Relaxed structures: amorphous Si62Y22B16 oxide

A learned potential made each cell by melting and quenching, and DFT then relaxed it at 0 K.

A cell of the glass, with its volume free (B6O65Si22Y8), relaxed in r2SCAN+rVV10:
101
Lattice="10.9697 0 0 0 10.9697 0 0 0 10.9697" pbc="T T T"
O 10.065 10.547 0.233
Si 2.428 5.706 0.548
O 5.151 1.208 0.641
O 2.874 10.52 0.7
Si 1.86 2.85 0.781
O 5.418 9.279 0.788
O 10.227 5.292 0.86
O 2.571 4.251 1.196
O 6.411 3.55 1.405
O 1.796 6.767 1.632
Si 10.037 10.112 1.868
O 0.649 9.684 1.994
B 9.646 5.529 2.064
O 1.615 2.115 2.192
O 8.934 9.022 2.227
O 6.352 6.246 2.333
Y 6.849 8.431 2.273
Si 6.901 4.76 2.422
O 8.533 4.854 2.395
O 9.593 0.482 2.738
Y 5.668 1.739 2.729
Y 2.872 9.682 2.704
O 10.3 6.408 2.923
O 6.856 10.85 2.897
Si 0.94 6.507 3.011
O 3.599 0.838 3.317
O 4.453 8.25 3.327
Si 8.247 0.315 3.634
Si 2.457 1.981 3.574
O 3.767 5.949 3.576
O 6.516 3.917 3.842
O 1.359 5.137 3.757
B 4.582 7.025 3.928
O 1.497 7.792 3.857
O 3.251 3.351 3.985
O 7.722 1.8 4.16
Si 2.854 4.887 4.361
O 1.363 1.604 4.704
Si 7.606 3.255 4.89
O 8.6 10.421 4.936
O 9.059 3.948 4.973
O 5.367 6.785 5.022
O 7.331 8.444 5.039
O 1.653 10.012 4.977
O 7.891 5.968 5.067
Si 1.343 8.452 5.32
B 9.014 5.264 5.387
Si 6.806 7.011 5.71
B 7.913 9.517 5.685
Si 1.299 0.454 5.82
O 10.886 8.196 5.944
O 2.771 5.205 5.96
O 10.038 5.726 6.128
O 2.558 7.888 6.296
O 4.582 2.162 6.417
O 7.023 3.221 6.388
O 10.854 0.355 6.607
O 2.471 0.559 6.895
Si 10.484 7.007 7.024
O 7.793 9.715 7.018
Si 2.451 6.354 7.059
O 5.191 9.885 7.119
Si 5.922 2.376 7.246
O 6.735 6.819 7.267
O 0.95 6.466 7.624
O 6.727 1.043 7.775
Si 6.543 10.387 7.806
Y 3.262 9.724 7.892
O 9.411 7.599 7.99
Si 10.901 0.068 8.229
Y 3.239 2.249 8.172
O 3.575 6.303 8.208
O 1.588 3.622 8.424
O 0.904 9.784 8.528
O 5.386 3.006 8.679
O 9.831 3.134 8.905
O 9.468 0.05 8.969
O 0.747 1.299 8.951
Y 7.809 6.725 9.073
Si 0.441 2.876 9.237
O 3.894 0.317 9.322
B 9.149 4.244 9.291
O 9.858 5.456 9.353
O 6.632 9.978 9.383
O 7.833 4.343 9.545
O 5.395 7.716 9.481
Si 3.898 7.123 9.584
O 2.864 8.351 9.671
B 9.195 0.28 10.323
O 1.361 5.682 10.312
Y 6.721 2.525 10.39
Si 6.193 8.834 10.444
Si 10.779 6.111 10.538
O 10.633 7.669 10.65
Y 1.041 9.259 10.675
O 8.261 1.116 10.755
O 2.902 2.065 10.781
Si 3.793 0.647 10.906
O 0.526 3.028 10.878
O 3.835 6.182 10.906
O 7.468 7.949 10.908

A cell of the glass, with its volume free (B6O65Si22Y8), relaxed in r2SCAN+rVV10:
101
Lattice="11.0002 0 0 0 11.0002 0 0 0 11.0002" pbc="T T T"
B 9.799 4.747 0.041
O 4.147 4.863 0.038
O 8.834 5.718 0.39
B 3.77 1.054 0.456
O 0.822 1.786 0.586
O 4.929 9.157 0.606
O 3.681 2.465 0.884
O 1.786 4.197 0.85
Si 7.333 5.451 0.925
O 10.209 3.894 1.091
O 6.731 4.009 1.164
O 9.154 10.27 1.179
O 6.737 1.11 1.43
Si 0.617 3.194 1.369
O 4.081 0.433 1.69
O 2.815 9.152 1.793
Si 4.315 9.855 1.945
O 0.338 9.852 1.987
O 7.258 6.316 2.286
B 10.096 10.37 2.257
Y 5.393 2.849 2.39
O 1.162 7.477 2.801
Si 1.508 9.067 2.808
O 0.783 2.836 2.94
O 7.524 8.698 3.139
O 9.682 7.017 3.281
Si 8.101 7.235 3.306
O 5.186 9.839 3.275
Y 7.474 10.901 3.343
O 9.627 10.9 3.377
O 0.359 5.048 3.575
O 4.495 4.214 3.725
Si 0.176 6.63 3.751
O 4.544 6.93 3.801
B 0.756 3.787 3.916
O 6.38 1.876 4.163
O 1.852 9.649 4.242
Si 4.201 5.553 4.526
O 7.568 4.198 4.842
Y 5.696 8.377 4.763
O 7.649 6.795 4.869
O 2.647 5.63 5.052
O 1.093 3.397 5.174
Si 7.046 2.735 5.338
O 0.503 7.102 5.288
O 7.389 9.894 5.458
O 8.391 1.844 5.679
Si 8.12 5.468 5.724
O 5.053 5.637 5.981
Si 1.799 6.534 6.107
O 9.625 5.275 6.155
O 4.428 9.504 6.228
Y 2.149 9.693 6.328
Si 1.824 3.801 6.551
O 6.101 3.182 6.669
O 3.347 3.457 6.713
O 10.726 0.868 6.848
O 2.543 7.659 6.897
Si 7.926 9.671 6.931
Si 9.167 1.293 6.968
Si 5.822 4.777 7.091
O 1.306 5.294 7.115
O 7.297 5.485 7.169
O 9.166 8.657 7.206
O 2.393 0.789 7.338
O 5.532 0.558 7.514
O 8.381 0.064 7.637
Si 5.153 10.029 7.563
O 0.846 2.988 7.661
Si 0.965 1.339 7.831
O 6.602 9.103 7.788
O 9.047 2.523 8.045
O 0.682 9.416 8.045
Y 4.22 2.112 8.138
Y 10.283 4.736 8.095
Si 10.304 8.72 8.396
O 5.237 4.767 8.623
O 10.456 7.113 8.817
O 4.384 9.583 8.918
O 0.714 0.985 9.379
O 2.819 3.071 9.545
Si 8.624 2.403 9.641
O 4.329 7.135 9.661
O 9.532 9.417 9.693
O 7.044 2.15 9.867
O 9.182 3.87 9.957
Si 4.976 5.703 9.97
B 0.236 6.717 9.962
Y 6.104 8.497 10.007
O 9.318 1.111 10.317
O 10.928 5.393 10.257
Y 2.836 8.816 10.33
O 4.883 0.985 10.444
O 7.252 10.539 10.4
O 1.173 7.501 10.461
B 1.399 1.113 10.562
Si 8.923 10.571 10.63
O 2.599 0.429 10.74
O 6.41 6.202 10.68
Si 6.448 0.967 10.862
Si 3.04 3.679 10.987

A cell of the glass, with its volume free (B6O67Si23Y8), relaxed in r2SCAN+rVV10:
104
Lattice="11.5246 0 0 0 11.5246 0 0 0 11.5246" pbc="T T T"
O 0.992 0.044 0.022
O 0.163 2.622 0.08
O 0.828 7.255 0.329
Y 1.653 9.347 0.648
Si 0.702 1.416 0.937
B 4.477 4.338 0.854
Y 11.136 5.467 0.91
O 6.077 10.663 0.95
B 1.936 6.739 0.996
Si 4.623 11.375 0.994
O 5.427 5.302 1.062
O 2.892 7.649 1.31
O 3.535 10.244 1.258
O 1.871 5.435 1.412
O 7.918 9.025 1.431
O 9.848 7.118 1.524
O 5.515 7.969 1.455
O 2.118 1.711 1.649
Si 6.387 9.332 1.816
O 10.373 9.761 1.91
O 11.175 0.838 2.032
O 4.032 3.603 1.958
Si 9.296 8.488 2.067
O 4.577 0.981 2.227
Si 5.583 6.48 2.166
Si 3.453 2.134 2.417
Si 10.456 11.161 2.789
O 7.011 6.517 2.922
O 1.635 9.684 2.867
O 11.292 4.947 3.128
O 4.408 6.35 3.258
Y 3.697 8.542 3.27
O 5.832 9.624 3.319
O 9.051 0.036 3.407
Y 2.57 4.993 3.518
O 8.861 8.353 3.696
O 3.014 2.591 3.932
O 2.033 7.074 4.006
B 0.942 9.882 3.972
Si 7.92 7.033 4.143
O 11.361 10.697 4.102
Si 10.569 5.681 4.345
O 8.966 5.825 4.317
O 11.192 7.252 4.437
B 0.977 7.667 4.489
O 3.284 0.223 4.791
O 7.146 1.004 4.831
Y 5.41 11.236 4.832
Si 8.666 0.598 4.937
O 1.027 8.976 5.05
Si 2.553 1.567 5.213
O 0.925 1.484 5.252
O 9.819 1.743 5.287
O 1.819 4.487 5.441
O 7.078 7.51 5.445
O 3.89 9.007 5.436
Y 10.272 9.076 5.643
O 10.857 5.208 5.849
O 9.021 10.847 5.942
Si 11.161 1.747 6.213
Si 0.651 4.554 6.497
O 3.073 2.183 6.605
O 9.263 7.662 6.791
O 5.852 10.845 6.79
Si 3.438 8.682 6.936
O 11.508 3.15 7.034
Si 7.693 7.61 6.989
O 2.877 7.133 7.132
O 10.965 0.848 7.519
O 2.217 9.627 7.556
O 7.108 6.316 7.726
O 11.053 9.579 7.683
O 1.081 5.276 7.885
O 7.294 8.96 7.877
O 8.125 1.226 7.982
O 4.655 8.823 8.025
Si 5.904 9.861 8.008
Si 3.203 2.239 8.223
O 6.943 3.711 8.186
Y 9.366 11.072 8.157
Si 2.012 6.507 8.363
Si 0.906 9.241 8.424
O 4.331 1.13 8.598
O 3.826 3.715 8.555
Si 6.909 5.2 8.842
Si 7.596 2.396 8.888
O 1.041 7.693 8.892
O 1.834 2.039 9.018
Y 11.329 2.469 9.394
O 5.986 10.738 9.399
O 5.508 5.477 9.577
O 2.927 5.972 9.594
O 8.952 3.023 9.659
Si 4.054 4.803 9.705
Si 5.349 0.682 9.754
O 8.132 5.267 9.928
O 0.907 10.008 9.912
O 10.709 0.228 9.97
O 6.528 1.792 9.971
B 9.168 4.378 10.042
B 0.299 11.173 10.397
O 10.406 4.665 10.458
O 4.476 0.642 11.124
O 3.955 4.072 11.164

A cell of the glass, with its volume free (B6O67Si23Y8), relaxed in r2SCAN+rVV10:
104
Lattice="11.2157 0 0 0 11.2157 0 0 0 11.2157" pbc="T T T"
O 10.272 0.295 0.204
O 4.567 11.157 0.201
O 9.475 3.382 0.266
O 7.246 0.74 0.651
Si 2.441 2.076 0.763
O 1.189 3.052 1.049
Y 1.786 5.294 1.006
O 2.614 7.364 1.183
Si 6.255 7.856 1.312
Si 9.212 8.2 1.295
O 7.793 7.472 1.431
Si 4.819 10.437 1.622
O 6.07 9.425 1.688
O 9.051 9.752 1.724
Si 10.037 11.03 1.707
Y 10.413 3.157 2.106
O 3.516 9.665 2.136
O 3.036 1.547 2.17
O 5.425 6.824 2.184
O 0.302 10.592 2.226
O 3.466 4.654 2.267
O 10.246 7.513 2.299
Si 2.751 8.285 2.498
Y 7.084 1.665 2.646
B 4.473 3.962 2.553
O 0.173 5.237 2.617
O 5.101 0.421 2.711
O 9.499 1.015 2.679
O 5.394 3.104 2.669
O 8.133 3.512 2.848
B 3.951 1.174 3.095
O 1.385 8.738 3.212
B 0.468 9.707 3.248
Si 10.499 6.344 3.407
Si 5.01 6.967 3.746
O 3.46 7.477 3.712
O 9.119 5.666 3.893
Si 8.674 4.151 4.243
O 5.109 5.449 4.326
O 10.807 9.777 4.322
O 3.778 1.348 4.4
O 9.971 3.183 4.471
O 5.865 7.999 4.586
O 11.023 7.139 4.743
O 1.147 1.091 4.758
Y 10.29 1.059 5.033
O 2.354 3.509 5.135
O 6.78 1.787 5.244
Si 2.45 1.914 5.187
Si 10.437 8.52 5.352
O 7.607 4.258 5.466
O 8.819 8.443 5.528
B 4.771 5.235 5.643
O 8.64 10.815 5.572
B 8.119 9.57 5.901
Si 6.487 3.205 5.967
O 5.029 3.913 6.078
O 4.228 6.132 6.469
Y 5.023 8.457 6.495
O 7.016 9.614 6.724
O 3.991 10.305 6.671
O 2.903 1.575 6.772
O 11.057 8.97 6.756
O 9.511 1.679 7.049
Y 7.519 0.626 7.148
Y 2.45 4.113 7.148
O 0.559 3.133 7.427
Si 3.065 0.099 7.481
O 6.729 2.82 7.57
O 1.566 10.693 7.66
O 1.392 5.815 7.778
Si 10.453 2.576 8.08
Si 0.585 9.507 8.081
O 10.232 6.913 8.67
O 5.048 8.129 8.685
O 1.333 8.194 8.693
O 9.496 3.693 8.805
Si 0.623 6.67 8.854
O 3.63 0.418 8.976
Si 6.176 2.849 9.116
O 10.71 10.093 9.132
O 4.714 3.548 9.202
O 7.702 7.721 9.183
O 10.881 1.519 9.256
O 6.236 1.227 9.373
O 8.529 0.282 9.466
Si 6.304 8.402 9.643
Si 10.149 0.229 9.824
Si 9.075 7.085 9.785
O 6.603 9.945 10.031
O 7.198 3.587 10.094
Si 8.779 4.044 10.221
Y 3.205 7.492 10.159
B 3.94 3.922 10.334
Si 7.111 0.237 10.373
O 8.727 5.653 10.414
O 1.064 6.305 10.369
O 2.84 9.516 10.407
Si 3.245 11.037 10.433
O 3.489 5.169 10.483
O 5.69 7.677 11.006
O 9.645 8.07 10.96
O 2.09 0.783 11.077
O 3.617 2.895 11.191

A cell of the glass, with its volume free (B6O67Si23Y8), relaxed in r2SCAN+rVV10:
104
Lattice="11.2021 0 0 0 11.2021 0 0 0 11.2021" pbc="T T T"
Si 7.134 4.293 0.134
O 5.3 9.224 0.091
O 3.149 5.121 0.241
O 9.48 0.977 0.26
O 10.424 4.405 0.251
O 6.806 0.395 0.371
O 5.529 4.344 0.397
O 2.903 1.554 0.597
O 1.354 7.893 0.673
O 10.98 10.078 0.659
Si 6.408 8.178 0.801
Y 1.143 5.674 1.098
Si 5.913 10.47 1.063
O 8.063 5.071 1.215
O 2.28 10.142 1.243
Si 0.894 9.231 1.446
Si 3.085 0.314 1.625
O 5.941 6.878 1.595
Si 9.539 4.529 1.69
O 6.894 9.393 1.821
O 4.646 11.15 1.762
Y 3.72 3.626 2.118
O 1.615 3.981 2.274
O 9.133 3.118 2.413
O 10.541 5.419 2.548
O 5.337 2.471 3.007
O 0.448 8.899 2.956
O 2.5 0.799 3.083
O 4.336 5.419 3.051
Si 5.484 6.492 3.109
B 8.717 3.019 3.748
O 5.066 7.915 3.753
O 6.755 6.048 4.039
B 6.093 2.616 4.066
Y 0.638 3.657 4.146
O 7.453 2.692 4.172
O 2.524 7.929 4.3
O 3.954 10.179 4.267
Si 1.094 8.695 4.43
Si 2.697 11.198 4.488
O 2.852 3.383 4.591
O 9.649 3.28 4.678
Si 3.967 8.582 4.671
O 6.915 10.885 4.793
O 1.458 10.233 4.902
O 9.287 0.302 5.159
O 0.456 1.716 5.383
O 5.415 2.739 5.384
O 0.195 7.749 5.363
B 7.944 0.176 5.458
O 3.373 0.968 5.622
Si 3.749 2.572 5.591
O 0.035 5.319 5.594
Si 6.998 6.295 5.619
O 7.885 7.633 5.913
Si 10.548 0.822 6.1
B 0.282 6.559 6.089
O 7.758 5.001 6.206
O 4.322 8.671 6.221
Y 5.439 10.713 6.45
O 5.623 6.183 6.552
Y 9.591 4.049 6.734
O 7.531 0.59 6.795
O 11.098 10.77 6.968
O 3.782 3.069 7.156
O 9.773 1.752 7.29
Y 5.966 4.087 7.305
O 0.54 6.676 7.44
Si 7.97 8.362 7.374
O 6.665 9.269 7.575
O 9.422 8.932 7.719
O 7.689 3.034 7.834
Si 8.244 1.539 7.892
O 2.065 4.645 8.083
Y 4.982 7.727 8.147
O 4.731 0.693 8.216
Si 10.704 9.832 8.23
O 7.58 7.126 8.412
Si 1.578 6.125 8.541
Si 3.083 3.502 8.586
O 4.089 9.657 8.725
O 10.221 4.201 8.751
O 2.801 7.119 8.814
O 0.761 9.064 8.824
B 3.99 11.041 8.918
O 4.431 4.272 9.207
O 7.95 0.927 9.33
O 10.156 10.762 9.442
O 2.456 2.439 9.555
O 2.966 0.088 9.872
O 7.338 5.131 9.943
Si 7.975 6.642 9.896
Si 10.459 5.131 9.97
O 0.772 5.807 9.963
O 9.563 6.478 10.059
O 5.098 6.637 10.11
Y 2.425 8.996 10.057
B 2.269 1.293 10.426
O 0.868 0.982 10.64
Si 4.51 5.246 10.608
Si 10.729 0.135 10.839
Si 7.988 1.253 10.907
O 7.558 7.757 10.965
O 7.627 2.802 11.131

A cell of the glass, with its volume free (B6O65Si22Y8), relaxed in r2SCAN+rVV10:
101
Lattice="11.0923 0 0 0 11.0923 0 0 0 11.0923" pbc="T T T"
B 0.811 5.437 0.112
O 8.288 3.644 0.285
Si 10.69 9.746 0.419
Si 7.29 0.737 0.491
O 0.537 8.398 0.498
O 0.682 10.944 0.645
Y 10.399 2.713 0.781
O 3.266 0.546 0.871
Si 4.839 4.727 0.872
O 0.829 6.042 1.345
O 9.402 9.803 1.275
Si 5.668 9.394 1.382
O 6.72 10.623 1.478
O 8.307 1.414 1.576
O 5.181 3.381 1.716
O 6.34 8.002 1.752
O 1.143 2.651 1.89
O 4.693 5.942 1.946
Si 1.035 7.565 1.889
O 2.495 7.97 2.34
Si 3.585 0.153 2.405
O 9.77 3.872 2.508
O 4.53 9.882 2.466
Y 7.552 3.493 2.716
Si 5.932 6.713 2.678
O 7.208 5.75 2.952
O 4.343 1.343 3.138
O 11.083 7.847 3.109
Y 8.715 10.674 3.144
Si 4.573 2.963 3.227
O 2.269 10.742 3.171
Si 1.578 3.145 3.334
O 10.719 0.154 3.436
O 3.124 3.677 3.439
B 10.301 4.488 3.568
O 8.763 8.397 3.58
O 0.587 4.369 3.911
B 10.036 8.035 3.985
Si 1.063 0.347 4.069
O 5.814 3.305 4.123
O 5.557 7.362 4.117
Y 3.583 8.475 4.153
O 1.443 1.898 4.376
O 9.59 5.297 4.416
O 8.457 2.706 4.571
Y 7.971 6.757 4.84
O 2.132 7.064 5.066
O 10.083 7.66 5.311
O 8.226 10.741 5.271
O 4.33 10.225 5.402
O 1.31 10.614 5.445
Y 0.314 5.913 5.73
B 4.751 0.135 6.044
Si 8.254 3.129 6.072
O 7.158 4.402 6.295
B 2.548 7.116 6.359
Si 8.79 0.307 6.577
O 3.913 7.324 6.552
O 10.377 0.533 6.725
O 5.21 1.118 6.688
O 9.482 3.756 6.924
Si 0.816 11.044 6.926
O 7.957 1.737 6.962
O 0.678 4.201 6.953
O 1.689 6.912 7.367
O 1.711 1.231 7.469
B 10.734 3.551 7.466
O 8.397 6.308 7.576
Si 7.125 5.263 7.674
O 5.979 6.418 7.746
O 0.96 9.781 7.855
O 8.329 10.579 7.939
Si 4.452 6.861 8.02
Y 6.388 1.061 8.628
O 10.905 2.69 8.565
O 3.823 5.54 8.647
Si 1.392 2.257 8.678
O 5.013 10.568 8.795
O 2.399 3.489 8.906
O 7.147 4.186 8.896
O 10.456 7.151 8.904
Si 8.908 7.005 9.017
O 3.991 8.081 9.006
Y 1.18 8.137 9.136
O 8.135 8.428 9.297
Si 8.733 9.919 9.377
Si 2.81 4.831 9.669
Si 4.218 9.555 9.69
O 10.278 9.854 9.895
O 1.566 1.428 10.068
O 2.655 10.001 10.086
O 1.709 5.95 10.176
O 8.381 6.037 10.19
O 7.959 11.022 10.287
Si 7.542 4.68 10.455
O 6.235 1.596 10.748
O 0.108 4.374 10.883
Si 2.059 0.197 10.954
O 5.005 9.261 11.047
O 3.556 4.45 11.055
O 6.106 5.123 11.059
